Relaxed crystal structures

Sr2ZrO4 (Pbca), relaxed in r2SCAN:
{"group": "Pbca", "cell": {"a": 5.848, "b": 5.792, "c": 12.758}, "sites": [["Sr", "8c", 0.0125, 0.0232, 0.35], ["Zr", "4a", 0, 0, 0], ["O", "8c", 0.2148, 0.2859, 0.0188], ["O", "8c", -0.0588, -0.0166, 0.1629]]}

Ra2HfO4 (I4/mmm), relaxed in r2SCAN:
{"group": "I4/mmm", "cell": {"a": 4.209, "c": 13.951}, "sites": [["Ra", "4e", 0, 0, 0.3526], ["Hf", "2a", 0, 0, 0], ["O", "4c", 0, 0.5, 0], ["O", "4e", 0, 0, 0.1507]]}

Ac2BeO4 (Pnma), relaxed in r2SCAN:
{"group": "Pnma", "cell": {"a": 7.101, "b": 5.533, "c": 9.733}, "sites": [["Be", "4c", 0.2243, 0.25, 0.0813], ["Ac", "4c", 0.1388, 0.25, 0.4154], ["Ac", "4c", 0.4947, 0.25, 0.6807], ["O", "4c", 0.3193, 0.25, 0.9202], ["O", "4c", 0.4929, 0.25, 0.413], ["O", "8d", 0.1861, 0.5076, 0.649]]}

La2BeO4 (Pnma), relaxed in r2SCAN:
{"group": "Pnma", "cell": {"a": 11.065, "b": 3.849, "c": 10.046}, "sites": [["La", "4c", 0.1198, 0.25, 0.589], ["La", "4c", 0.0825, 0.25, 0.1672], ["Be", "4c", 0.2033, 0.25, 0.8724], ["O", "4c", 0.0612, 0.25, 0.8535], ["O", "4c", 0.2872, 0.25, 0.7469], ["O", "4c", 0.2523, 0.25, 0.0154], ["O", "4c", 0.0085, 0.25, 0.3822]]}

La2BeO4 (Pnma), relaxed in HSEsol:
{"group": "Pnma", "cell": {"a": 10.961, "b": 3.814, "c": 9.94}, "sites": [["La", "4c", 0.1192, 0.25, 0.5897], ["La", "4c", 0.0827, 0.25, 0.1668], ["Be", "4c", 0.204, 0.25, 0.8723], ["O", "4c", 0.0612, 0.25, 0.8532], ["O", "4c", 0.2881, 0.25, 0.746], ["O", "4c", 0.253, 0.25, 0.0161], ["O", "4c", 0.0087, 0.25, 0.3822]]}

La2BeO4 (Pnma), relaxed in r2SCAN:
{"group": "Pbnm", "cell": {"a": 4.969, "b": 11.711, "c": 7.21}, "sites": [["La", "4a", 0, 0, 0], ["La", "4c", 0.9825, 0.2783, 0.25], ["Be", "4c", 0.4275, 0.0992, 0.25], ["O", "4c", 0.7518, 0.0914, 0.25], ["O", "4c", 0.2067, 0.4587, 0.25], ["O", "8d", 0.2887, 0.1641, 0.0629]]}
